Relaxed structures: P21/c Pd7Se2(001) on Fm-3m Pt(100)

1 cell of Pd7Se2(001) on 4 of Pt(100), with [100] along [011]; the film is strained by +3.8% and +0.0% in the plane and −2.3% along its normal. The learned potential PET-MAD placed the film on the substrate, for up to three pairs of terminations. DFT then relaxed up to 6 Å on each side of the interface, with the rest of the substrate held and the rest of the film rigid, and the same atoms of each slab alone.

The interface (21 Pd, 24 Pt and 6 Se atoms), relaxed in r2SCAN+rVV10:
51
Lattice="5.5655 0 0 0 5.5655 0 0 0 38.4" pbc="T T F"
Pt 1.392 1.393 6.933
Pt 4.175 1.393 6.933
Pt 1.392 4.176 6.933
Pt 4.175 4.176 6.933
Pt 0 0 8.845
Pt 2.783 0 8.845
Pt 0 2.783 8.845
Pt 2.783 2.783 8.845
Pt 1.39 1.391 10.806
Pt 4.173 1.391 10.806
Pt 1.39 4.174 10.806
Pt 4.173 4.174 10.806
Pt 2.776 2.776 12.77
Pt 5.559 2.77 12.754
Pt 2.774 5.562 12.752
Pt 5.559 5.557 12.762
Pt 1.361 1.362 14.721
Pt 4.161 1.373 14.733
Pt 1.364 4.164 14.722
Pt 4.169 4.176 14.7
Pt 2.771 2.796 16.597
Pt 2.777 0.041 16.719
Pt 5.508 2.712 16.733
Pt 5.511 5.555 16.741
Pd 1.459 4.154 18.481
Pd 2.953 1.667 18.974
Pd 4.064 4.799 19.134
Se 5.195 2.604 19.177
Pd 0.721 0.585 20.06
Pd 1.567 3.081 20.945
Se 2.709 5.207 21.355
Pd 4.106 1.742 21.506
Pd 5.04 4.468 22
Pd 1.23 1.105 22.752
Pd 2.765 3.53 23.385
Se 5.136 2.651 23.819
Pd 3.709 0.586 24.044
Pd 0.651 4.786 24.598
Pd 1.407 2.018 25.409
Pd 3.904 3.412 25.965
Se 2.465 5.459 26.186
Pd 4.862 0.857 26.689
Pd 0.628 4.036 27.44
Pd 2.553 1.821 27.848
Pd 3.313 4.592 28.289
Se 0.192 1.994 28.749
Pd 1.25 0.107 29.902
Pd 4.026 0.972 30.147
Pd 2.009 2.961 30.256
Pd 4.82 3.73 30.27
Se 2.959 4.809 31.486

The strained slab of P21/c Pd7Se2(001) alone (21 Pd and 6 Se atoms), relaxed in r2SCAN+rVV10:
27
Lattice="5.5655 0 0 0 5.5655 0 0 0 26.88" pbc="T T F"
Pd 1.744 4.074 6.851
Se 0.062 2.329 7.159
Pd 3.258 1.094 7.733
Pd 4.1 3.853 8.209
Pd 0.509 0.336 8.482
Pd 1.342 2.989 9.261
Se 2.622 5.203 9.726
Pd 4.174 1.754 10.174
Pd 5.075 4.527 10.696
Pd 1.258 1.131 11.233
Pd 2.636 3.586 11.734
Se 5.101 2.635 12.357
Pd 3.673 0.57 12.583
Pd 0.615 4.77 13.137
Pd 1.372 2.002 13.948
Pd 3.868 3.396 14.504
Se 2.429 5.443 14.725
Pd 4.826 0.841 15.228
Pd 0.592 4.02 15.979
Pd 2.517 1.805 16.387
Pd 3.277 4.576 16.828
Se 0.156 1.978 17.288
Pd 1.215 0.091 18.441
Pd 3.99 0.956 18.686
Pd 1.973 2.945 18.795
Pd 4.784 3.714 18.809
Se 2.924 4.793 20.025

The interface (21 Pd, 24 Pt and 6 Se atoms), relaxed in r2SCAN+rVV10:
51
Lattice="5.5655 0 0 0 5.5655 0 0 0 38.4" pbc="T T F"
Pt 1.392 1.393 7.096
Pt 4.175 1.393 7.096
Pt 1.392 4.176 7.096
Pt 4.175 4.176 7.096
Pt 0 0 9.008
Pt 2.783 0 9.008
Pt 0 2.783 9.008
Pt 2.783 2.783 9.008
Pt 1.39 1.391 10.969
Pt 4.173 1.391 10.969
Pt 1.39 4.174 10.969
Pt 4.173 4.174 10.969
Pt 2.781 2.775 12.925
Pt 5.555 2.778 12.926
Pt 0.002 5.559 12.916
Pt 2.789 5.556 12.916
Pt 1.385 1.378 14.866
Pt 4.184 1.372 14.89
Pt 1.382 4.155 14.876
Pt 4.182 4.165 14.896
Pt 2.725 2.742 16.82
Pt 2.828 5.546 16.846
Pt 0.033 5.524 16.865
Pt 0 2.814 16.95
Pd 1.327 1.324 18.839
Se 3.999 2.557 18.887
Pd 1.999 4.166 19.029
Pd 4.346 0.194 19.273
Pd 5.43 3.459 20.583
Se 1.083 0.032 20.948
Pd 2.647 2.128 21.097
Pd 3.316 4.85 21.669
Pd 5.127 1.374 22.283
Pd 1.073 3.783 23.001
Se 3.454 2.926 23.425
Pd 2.023 0.87 23.642
Pd 4.53 5.07 24.196
Pd 5.287 2.302 25.007
Pd 2.218 3.696 25.563
Se 0.779 0.177 25.784
Pd 3.158 1.004 26.211
Pd 4.6 4.153 26.911
Pd 0.935 2.183 27.508
Pd 1.618 5.003 27.992
Se 3.263 2.768 28.492
Pd 4.456 0.665 28.594
Pd 5.44 3.626 29.718
Pd 1.803 1.503 30.086
Pd 2.863 4.422 30.331
Pd 4.516 1.225 31.092
Se 0.753 5.223 31.336

The strained slab of P21/c Pd7Se2(001) alone (21 Pd and 6 Se atoms), relaxed in r2SCAN+rVV10:
27
Lattice="5.5655 0 0 0 5.5655 0 0 0 26.88" pbc="T T F"
Se 2.927 2.25 6.83
Pd 3.87 0.398 8.057
Pd 1.083 1.24 8.109
Pd 1.912 3.988 8.207
Pd 4.624 3.107 8.429
Se 0.145 5.001 9.504
Pd 2.66 2.021 10.067
Pd 3.371 4.832 10.477
Pd 5.328 1.449 10.891
Pd 1.047 3.873 11.545
Se 3.463 2.889 12.177
Pd 2.033 0.827 12.354
Pd 4.54 5.027 12.908
Pd 5.297 2.259 13.718
Pd 2.228 3.653 14.275
Se 0.789 0.134 14.496
Pd 3.168 0.962 14.923
Pd 4.61 4.11 15.623
Pd 0.945 2.14 16.22
Pd 1.628 4.96 16.704
Se 3.273 2.725 17.203
Pd 4.466 0.622 17.306
Pd 5.45 3.583 18.43
Pd 1.813 1.46 18.797
Pd 2.873 4.379 19.042
Pd 4.527 1.182 19.804
Se 0.763 5.18 20.048
